Relaxed structures: InAs/In0.8125Ga0.1875As0.5P0.5 on InP(001)

Each layer is strained to the substrate's lattice, and an alloy is one quasirandom cell.

A superlattice of the two layers (As36Ga4In44P12), relaxed in r2SCAN:
96
Lattice="8.3226 0 0 0 8.3226 0 0 0 36.6755" pbc="T T T"
In 0.005 4.206 0.811
In 4.156 4.167 0.831
In 4.168 8.314 0.802
In 8.318 8.28 0.82
As 2.075 4.169 2.398
As 6.248 4.17 2.389
As 2.086 8.313 2.381
As 6.238 8.31 2.392
In 2.075 2.075 3.954
In 6.247 2.08 3.953
In 2.085 6.246 3.972
In 6.237 6.239 3.974
As 4.161 2.08 5.526
As 8.322 2.079 5.537
As 0 6.242 5.542
As 4.161 6.241 5.548
In 4.161 0.005 7.11
In 8.321 0 7.114
In 4.16 4.154 7.111
In 8.322 4.159 7.114
As 2.081 0 8.685
As 6.24 0 8.686
As 2.082 4.159 8.688
As 6.238 4.159 8.69
In 2.082 2.078 10.261
In 6.237 2.077 10.263
In 2.082 6.243 10.26
In 6.237 6.244 10.263
As 0 2.08 11.828
As 4.158 2.069 11.842
As -0.001 6.241 11.832
As 4.158 6.251 11.843
In 0.002 0.002 13.401
In 4.153 0 13.438
In 4.16 4.159 13.4
In 8.319 4.158 13.402
As 2.057 0.003 15.008
As 6.259 0.004 14.989
As 2.08 4.156 14.97
As 6.238 4.155 14.974
In 6.26 6.235 16.545
In 2.062 2.098 16.572
In 6.252 2.085 16.564
In 2.055 6.222 16.557
As 4.16 2.054 18.118
As 4.163 6.266 18.083
As 8.315 2.171 18.174
As 8.313 6.151 18.16
In 4.198 4.176 19.623
Ga 8.279 4.167 19.611
In 0.002 8.316 19.642
In 4.155 8.303 19.711
As 1.973 4.183 21.038
P 6.351 4.174 21.008
P 6.272 8.306 21.134
P 2.046 8.294 21.155
In 6.294 2.115 22.518
In 2.036 2.068 22.578
In 6.319 6.202 22.57
In 2.003 6.245 22.669
As 4.185 2.075 24.045
As 4.2 6.258 24.098
As 8.304 2.166 24.178
P 8.279 6.155 24.202
In 4.189 4.144 25.608
Ga 8.294 4.198 25.568
In 8.263 8.291 25.619
In 4.247 0.032 25.674
As 1.969 4.18 26.989
As 6.355 4.084 27.089
As 2.065 8.306 27.119
P 6.287 0.095 27.214
Ga 6.34 2.076 28.548
In 1.994 2.125 28.589
In 2.039 6.197 28.642
In 6.278 6.256 28.588
As 4.276 2.091 29.913
P 8.207 2.168 30.046
P 4.176 6.239 30.011
P 8.298 6.152 30.134
Ga 8.241 4.146 31.427
In 8.297 0.019 31.476
In 4.234 4.184 31.475
In 4.18 8.305 31.482
As 1.964 4.149 32.821
P 2.072 0.001 32.918
P 6.36 4.173 32.889
P 6.246 8.31 32.967
In 2.06 2.06 34.394
In 6.269 2.098 34.374
In 6.315 6.223 34.419
In 2.011 6.252 34.402
As 4.169 2.095 35.926
As 4.159 6.224 35.905
As 8.32 2.076 35.977
P 0.006 6.247 35.968
